Relaxed structures: P-3m1 CaCd2As2(0001) on F-43m GaAs(111)B

3 cells of CaCd2As2(0001) on 4 of GaAs(111)B, with [01-10] along [10-1]; the film is strained by +4.9% and +4.9% in the plane and −3.2% along its normal. The learned potential PET-MAD placed the film on the substrate, for up to three pairs of terminations. DFT then relaxed up to 6 Å on each side of the interface, with the rest of the substrate held and the rest of the film rigid, and the same atoms of each slab alone.

The interface (52 As, 12 Ca, 24 Cd and 28 Ga atoms), relaxed in r2SCAN+rVV10:
116
Lattice="7.9899 0 0 -3.9949 6.9194 0 0 0 61.44" pbc="T T F"
Ga 3.992 2.481 6.523
Ga -2.154 5.673 6.523
Ga 2.153 5.671 6.519
As -0.003 0.291 6.607
As -1.746 3.308 6.605
As 1.741 3.31 6.604
As 0 6.915 6.667
Ga 0.002 0.004 9.088
Ga -1.991 3.454 9.088
Ga 1.993 3.455 9.085
Ga 0.003 6.918 9.162
As 3.996 4.611 9.942
As 1.993 1.155 9.952
As 6.001 1.155 9.953
As 0.002 4.604 9.952
Ga 1.998 1.153 12.389
Ga 5.992 1.153 12.389
Ga 0 4.613 12.389
Ga 3.995 4.613 12.389
As 0 2.307 13.205
As 3.995 2.307 13.205
As -1.998 5.766 13.205
As 1.998 5.766 13.205
Ga 0 2.307 15.651
Ga 3.995 2.307 15.651
Ga -1.998 5.766 15.651
Ga 1.998 5.766 15.651
As 0 0 16.466
As 3.995 0 16.466
As -1.997 3.46 16.466
As 1.997 3.46 16.466
Ga 0 0 18.913
Ga 3.995 0 18.913
Ga -1.997 3.46 18.913
Ga 1.997 3.46 18.913
As 1.998 1.153 19.728
As 5.992 1.153 19.728
As 0 4.613 19.728
As 3.995 4.613 19.728
Ga 1.998 1.153 22.175
Ga 5.992 1.153 22.175
Ga 0 4.613 22.175
Ga 3.995 4.613 22.175
As -0.003 2.302 22.989
As 4 2.307 22.99
As -1.998 5.767 22.99
As 1.994 5.771 22.991
Ga -0.092 2.248 25.437
Ga 4.088 2.269 25.438
Ga -2.005 5.771 25.439
Ga 1.975 5.874 25.439
As 1.992 3.462 26.048
As 3.957 0.009 26.331
As -1.986 3.488 26.33
As 3.998 6.896 26.328
Ga 1.985 3.459 28.38
Cd 3.935 0.088 28.959
Cd -1.91 3.463 28.958
Cd 3.938 6.84 28.954
As 5.984 1.154 30.288
As -2.01 5.769 30.296
As 1.985 3.457 30.579
Ca 0.62 1.093 31.975
Ca 4.72 3.459 31.976
Ca 0.62 5.826 31.976
As 3.312 1.165 33.599
As -0.664 3.46 33.599
As 3.312 5.756 33.599
Cd 5.985 1.16 34.468
Cd 1.99 3.467 34.468
Cd -2.005 5.773 34.468
Cd 3.324 1.159 36.381
Cd -0.671 3.466 36.381
Cd 3.324 5.772 36.381
As 5.987 1.159 37.252
As 1.992 3.466 37.252
As -2.003 5.772 37.252
Ca 0.661 1.159 38.888
Ca 4.656 3.465 38.888
Ca 0.661 5.772 38.888
As 3.324 1.16 40.526
As -0.671 3.466 40.526
As 3.324 5.773 40.526
Cd 5.985 1.16 41.394
Cd 1.99 3.467 41.394
Cd -2.005 5.773 41.394
Cd 3.324 1.159 43.307
Cd -0.671 3.466 43.307
Cd 3.324 5.772 43.307
As 5.987 1.159 44.179
As 1.992 3.466 44.179
As -2.003 5.772 44.179
Ca 0.661 1.159 45.815
Ca 4.656 3.465 45.815
Ca 0.661 5.772 45.815
As 3.324 1.16 47.452
As -0.671 3.466 47.452
As 3.324 5.773 47.452
Cd 5.985 1.16 48.321
Cd 1.99 3.467 48.321
Cd -2.005 5.773 48.321
Cd 3.324 1.159 50.234
Cd -0.671 3.466 50.234
Cd 3.324 5.772 50.234
As 5.985 1.159 51.084
As 1.99 3.466 51.084
As -2.005 5.772 51.084
Ca 0.664 1.165 52.705
Ca 4.658 3.471 52.705
Ca 0.664 5.777 52.705
As 3.316 1.157 54.453
As -0.679 3.464 54.453
As 3.316 5.77 54.453
Cd 5.981 1.158 54.939
Cd 1.986 3.465 54.939
Cd -2.009 5.771 54.939

The strained slab of P-3m1 CaCd2As2(0001) alone (24 As, 12 Ca and 24 Cd atoms), relaxed in r2SCAN+rVV10:
60
Lattice="7.9899 0 0 -3.9949 6.9194 0 0 0 38.4" pbc="T T F"
Cd 3.318 1.159 6.609
Cd -0.673 3.465 6.609
Cd 3.319 5.77 6.609
As 5.981 1.159 7.096
As 1.986 3.466 7.093
As -2.008 5.769 7.09
Ca 0.654 1.157 8.842
Ca 4.656 3.46 8.841
Ca 0.654 5.773 8.844
As 3.319 1.155 10.468
As -0.675 3.462 10.468
As 3.32 5.77 10.466
Cd 5.981 1.156 11.32
Cd 1.986 3.462 11.32
Cd -2.009 5.769 11.32
Cd 3.32 1.155 13.233
Cd -0.675 3.462 13.233
Cd 3.32 5.768 13.233
As 5.983 1.155 14.105
As 1.988 3.461 14.105
As -2.007 5.768 14.105
Ca 0.657 1.154 15.741
Ca 4.652 3.461 15.741
Ca 0.657 5.767 15.741
As 3.32 1.156 17.378
As -0.675 3.462 17.378
As 3.32 5.769 17.378
Cd 5.981 1.156 18.247
Cd 1.986 3.462 18.247
Cd -2.009 5.769 18.247
Cd 3.32 1.155 20.16
Cd -0.675 3.462 20.16
Cd 3.32 5.768 20.16
As 5.983 1.155 21.031
As 1.988 3.461 21.031
As -2.007 5.768 21.031
Ca 0.657 1.154 22.667
Ca 4.652 3.461 22.667
Ca 0.657 5.767 22.667
As 3.32 1.156 24.304
As -0.675 3.462 24.304
As 3.32 5.769 24.304
Cd 5.981 1.156 25.173
Cd 1.986 3.462 25.173
Cd -2.009 5.769 25.173
Cd 3.32 1.155 27.086
Cd -0.675 3.462 27.086
Cd 3.32 5.768 27.086
As 5.981 1.155 27.936
As 1.986 3.461 27.936
As -2.009 5.768 27.936
Ca 0.66 1.16 29.557
Ca 4.655 3.467 29.557
Ca 0.66 5.773 29.557
As 3.312 1.153 31.305
As -0.683 3.46 31.305
As 3.312 5.766 31.305
Cd 5.977 1.154 31.791
Cd 1.982 3.461 31.791
Cd -2.013 5.767 31.791

The interface (52 As, 12 Ca, 24 Cd and 28 Ga atoms), relaxed in r2SCAN+rVV10:
116
Lattice="7.9899 0 0 -3.9949 6.9194 0 0 0 64" pbc="T T F"
As -2.003 5.761 7.067
Ga -2.003 3.704 8.626
Ga -3.782 6.794 8.634
Ga -0.223 6.79 8.636
As 5.984 1.148 9.154
Ga 1.994 3.463 9.509
As 1.994 1.129 9.774
As -0.03 4.619 9.774
As 4.017 4.624 9.777
Ga 5.992 1.155 11.871
Ga 1.997 1.166 12.195
Ga 0.011 4.606 12.195
Ga 3.985 4.607 12.199
As 0 2.307 12.93
As 3.995 2.307 12.93
As -1.998 5.766 12.93
As 1.998 5.766 12.93
Ga 0 2.307 15.376
Ga 3.995 2.307 15.376
Ga -1.998 5.766 15.376
Ga 1.998 5.766 15.376
As 0 0 16.192
As 3.995 0 16.192
As -1.997 3.46 16.192
As 1.997 3.46 16.192
Ga 0 0 18.638
Ga 3.995 0 18.638
Ga -1.997 3.46 18.638
Ga 1.997 3.46 18.638
As 1.998 1.153 19.453
As 5.992 1.153 19.453
As 0 4.613 19.453
As 3.995 4.613 19.453
Ga 1.998 1.153 21.9
Ga 5.992 1.153 21.9
Ga 0 4.613 21.9
Ga 3.995 4.613 21.9
As 0 2.307 22.715
As 3.995 2.307 22.715
As -1.998 5.766 22.715
As 1.998 5.766 22.715
Ga -2.026 5.792 25.148
Ga 0.031 2.309 25.177
Ga 3.927 2.331 25.169
Ga 2.007 5.7 25.157
As -2.007 3.477 25.911
As 0.012 6.897 25.901
As 3.967 6.904 25.957
As 1.971 3.464 26.158
Ga 4.007 0.41 28.257
Ga 5.769 3.278 28.295
Ga 0.088 0.044 28.386
Ga 1.826 3.547 28.733
As 2.029 1.117 29.332
As 6.056 1.126 29.311
As 4.061 4.638 29.336
Cd 0.837 4.497 31.159
Cd 1.625 0.029 31.76
Cd 5.561 2.084 31.777
As 4.198 4.543 31.802
As 0.183 2.244 32.574
As 0.206 6.733 32.56
Ca 2.787 2.162 34.028
Ca 2.809 6.812 34
Ca -1.007 4.491 34.077
As 5.497 2.198 35.633
As -2.487 6.774 35.639
As 1.566 4.487 35.674
Cd 0.197 2.186 36.513
Cd 4.192 4.492 36.513
Cd 0.197 6.798 36.513
Cd 5.526 2.185 38.426
Cd 1.531 4.491 38.426
Cd -2.464 6.798 38.426
As 0.199 2.184 39.297
As 4.194 4.491 39.297
As 0.199 6.798 39.297
Ca 2.863 2.184 40.933
Ca -1.132 4.49 40.933
Ca 2.863 6.797 40.933
As 5.526 2.185 42.57
As 1.531 4.492 42.57
As -2.464 6.798 42.57
Cd 0.197 2.186 43.439
Cd 4.192 4.492 43.439
Cd 0.197 6.798 43.439
Cd 5.526 2.185 45.352
Cd 1.531 4.491 45.352
Cd -2.464 6.798 45.352
As 0.199 2.184 46.224
As 4.194 4.491 46.224
As 0.199 6.798 46.224
Ca 2.863 2.184 47.859
Ca -1.132 4.49 47.859
Ca 2.863 6.797 47.859
As 5.526 2.185 49.497
As 1.531 4.492 49.497
As -2.464 6.798 49.497
Cd 0.197 2.186 50.365
Cd 4.192 4.492 50.365
Cd 0.197 6.798 50.365
Cd 5.526 2.185 52.278
Cd 1.531 4.491 52.278
Cd -2.464 6.798 52.278
As 0.197 2.184 53.129
As 4.192 4.491 53.129
As 0.197 6.797 53.129
Ca 2.865 2.19 54.749
Ca -1.129 4.496 54.749
Ca 2.866 6.803 54.749
As 5.518 2.183 56.497
As 1.523 4.489 56.497
As -2.472 6.796 56.497
Cd 0.193 2.184 56.984
Cd 4.188 4.49 56.984
Cd 0.193 6.797 56.984
